Relaxed structures from a DFT study of C on Al's site next to Ge on Al's site in Al2O3 (R-3c)

They can include metastable forms, forms that only their symmetry keeps from distorting, and reference structures, such as a clean host or a free molecule. Many lattices were held, and may come from another functional. Learned potentials proposed many of the starting structures, and made any amorphous part.

A supercell with the defect (74 Al, 1 C, 1 Ge and 114 O atoms, charge +2), relaxed in r2SCAN:
190
Lattice="4.7596 10.9917 -4.3321 7.1393 -9.6178 -4.3321 -11.8989 -1.374 -4.3321" pbc="T T T"
Al 0.022 0.004 -11.088
Al 0.012 -2.745 -10.595
Al -2.336 1.386 -10.614
Al 2.388 1.378 -10.588
O -3.211 -0.004 -9.857
O 1.656 -2.859 -9.751
O -0.699 -1.255 -9.755
O 4.028 -1.269 -9.753
O 1.474 0.002 -9.75
O -3.115 -5.361 -9.742
O -0.938 -4.091 -9.733
O -3.137 -2.818 -9.713
O 6.217 -0.007 -9.748
O -0.708 1.258 -9.748
O 4.037 1.262 -9.744
O -3.129 2.81 -9.713
O 1.654 2.863 -9.748
O -0.937 4.1 -9.742
O -3.126 5.351 -9.733
Al -2.348 -1.314 -8.99
Al -4.825 2.742 -8.99
Al -4.766 -5.499 -8.906
Al -0.032 -5.464 -8.878
Al 2.385 -1.376 -8.912
Al 7.133 -1.386 -8.922
Al 0.008 2.739 -8.906
Al 4.757 2.759 -8.922
Al -2.39 6.822 -8.878
Al -4.753 -8.241 -8.425
Al -2.409 -4.091 -8.417
Al 2.375 -4.118 -8.417
Al 0.019 0.001 -8.433
Al 4.767 -0.016 -8.424
Al 9.531 0.011 -8.424
Al -2.39 4.077 -8.417
Al 2.376 4.122 -8.425
Al -4.759 8.233 -8.417
O -3.822 -9.611 -7.588
O -6.415 -8.351 -7.58
O -1.643 -8.351 -7.587
O -4.033 -6.747 -7.581
O 0.724 -6.742 -7.571
O -6.222 -5.494 -7.57
O -1.474 -5.471 -7.579
O 3.3 -5.51 -7.598
O 5.491 -4.25 -7.588
O -4.054 -4.199 -7.575
O 0.713 -4.217 -7.581
O -6.407 -2.607 -7.582
O -1.738 -2.57 -7.567
O 3.106 -2.644 -7.587
O 7.879 -2.635 -7.58
O 0.917 -1.372 -7.58
O 5.68 -1.415 -7.621
O 10.443 -1.364 -7.573
O -1.676 -0.128 -7.582
O 3.121 -0.118 -7.573
O 7.871 -0.104 -7.583
C -4.757 -0.001 -7.555
O 0.732 1.476 -7.57
O 5.498 1.479 -7.583
O 10.287 1.5 -7.621
O -6.189 2.731 -7.582
O -1.474 2.706 -7.575
O 3.303 2.738 -7.58
O 8.056 2.743 -7.583
O -4.043 3.898 -7.567
O 0.722 3.998 -7.581
O 5.459 4.033 -7.621
O -6.408 5.599 -7.581
O -1.662 5.576 -7.579
O 3.098 5.613 -7.588
O -3.841 6.844 -7.581
O 0.916 6.871 -7.587
O -6.401 8.129 -7.588
O -1.661 8.116 -7.571
O -4.016 9.731 -7.597
O -4.101 -1.125 -7.535
O -6.058 -0.008 -7.535
O -4.112 1.128 -7.535
Al 4.756 -2.769 -6.756
Al 4.748 5.509 -6.756
Al -7.15 -6.869 -6.737
Al -2.382 -6.86 -6.74
Al 2.379 -6.864 -6.73
Al -4.827 -2.802 -6.674
Al 0.002 -2.743 -6.74
Al 9.53 -2.739 -6.737
Al -2.297 1.338 -6.674
Al 2.387 1.36 -6.737
Al -7.147 1.459 -6.674
Al -4.763 5.491 -6.74
Al -0.005 5.485 -6.74
Al -2.382 9.61 -6.73
Ge 7.141 1.372 -6.583
Al -4.77 -5.52 -6.25
Al 4.764 -5.505 -6.255
Al 2.381 -1.386 -6.263
Al 7.132 -1.419 -6.282
Al 0.028 2.747 -6.25
Al 4.729 2.776 -6.282
Al 2.374 6.87 -6.255
Al 7.133 6.875 -6.263
Al 2.382 -9.619 -6.221
Al -0.005 -5.485 -6.245
Al -7.178 -1.446 -6.179
Al -2.296 -1.376 -6.179
Al -9.53 2.768 -6.25
Al -4.798 2.818 -6.179
Al -2.384 6.856 -6.246
O 6.366 0.034 -5.525
O 6.37 2.713 -5.525
O 4.039 -9.73 -5.416
O 1.649 -8.129 -5.416
O 6.427 -8.126 -5.424
O -0.934 -6.863 -5.424
O 3.839 -6.875 -5.412
O -3.123 -5.6 -5.415
O 1.651 -5.602 -5.421
O 6.416 -5.612 -5.416
O -5.504 -4.025 -5.401
O -0.745 -3.99 -5.428
O 4.029 -4.026 -5.418
O -8.068 -2.792 -5.398
O 1.46 -2.753 -5.419
O 6.208 -2.764 -5.416
O -3.329 -2.715 -5.448
O -10.217 -1.482 -5.427
O -5.518 -1.485 -5.387
O -0.686 -1.473 -5.398
O 4.027 -1.515 -5.423
O -7.821 0.119 -5.448
O -3.092 0.082 -5.387
O 1.69 0.109 -5.401
O -10.423 1.382 -5.415
O -5.662 1.399 -5.387
O -0.9 1.363 -5.401
O 3.892 1.377 -5.38
O -3.121 2.592 -5.448
O 1.679 2.63 -5.411
O -7.868 2.657 -5.4
O -0.726 4.214 -5.415
O 4.026 4.249 -5.416
O -5.519 4.261 -5.398
O -3.309 5.467 -5.428
O 1.456 5.492 -5.416
O 6.198 5.514 -5.423
O -0.727 6.74 -5.424
O 4.023 6.767 -5.418
O 1.651 8.357 -5.412
O 6.41 8.355 -5.419
O 3.847 9.615 -5.421
Al 4.799 -0.058 -4.658
Al 4.775 -8.247 -4.59
Al -2.39 -4.119 -4.575
Al 2.379 -4.126 -4.58
Al -9.507 0.007 -4.575
Al -2.375 4.108 -4.575
Al 2.385 4.129 -4.573
Al 4.761 8.246 -4.58
Al -4.757 -0.001 -4.505
Al 0.048 0.011 -4.546
Al 2.367 -6.869 -4.092
Al 4.756 -2.765 -4.101
Al 0.01 -2.746 -4.085
Al 2.426 1.383 -4.085
Al 0.004 5.488 -4.093
Al 4.751 5.508 -4.101
Al -4.775 -2.751 -4.049
Al -7.13 1.389 -4.049
Al -2.367 1.358 -4.05
O 0.922 -4.116 -3.255
O -1.658 -2.852 -3.265
O -1.647 2.85 -3.255
O 3.102 -5.392 -3.241
O 3.117 -2.857 -3.248
O -4.032 -1.266 -3.237
O 0.755 -1.257 -3.249
O -6.215 0.003 -3.237
O -1.436 -0.004 -3.239
O 3.407 0.042 -3.235
O -4.025 1.259 -3.237
O 0.764 1.264 -3.246
O 3.155 2.862 -3.243
O 0.938 4.118 -3.249
O 3.117 5.388 -3.238
Al -2.37 -1.376 -2.398
Al 2.388 -1.378 -2.408
Al 0.014 2.745 -2.408
Al 0.016 -0.001 -1.913
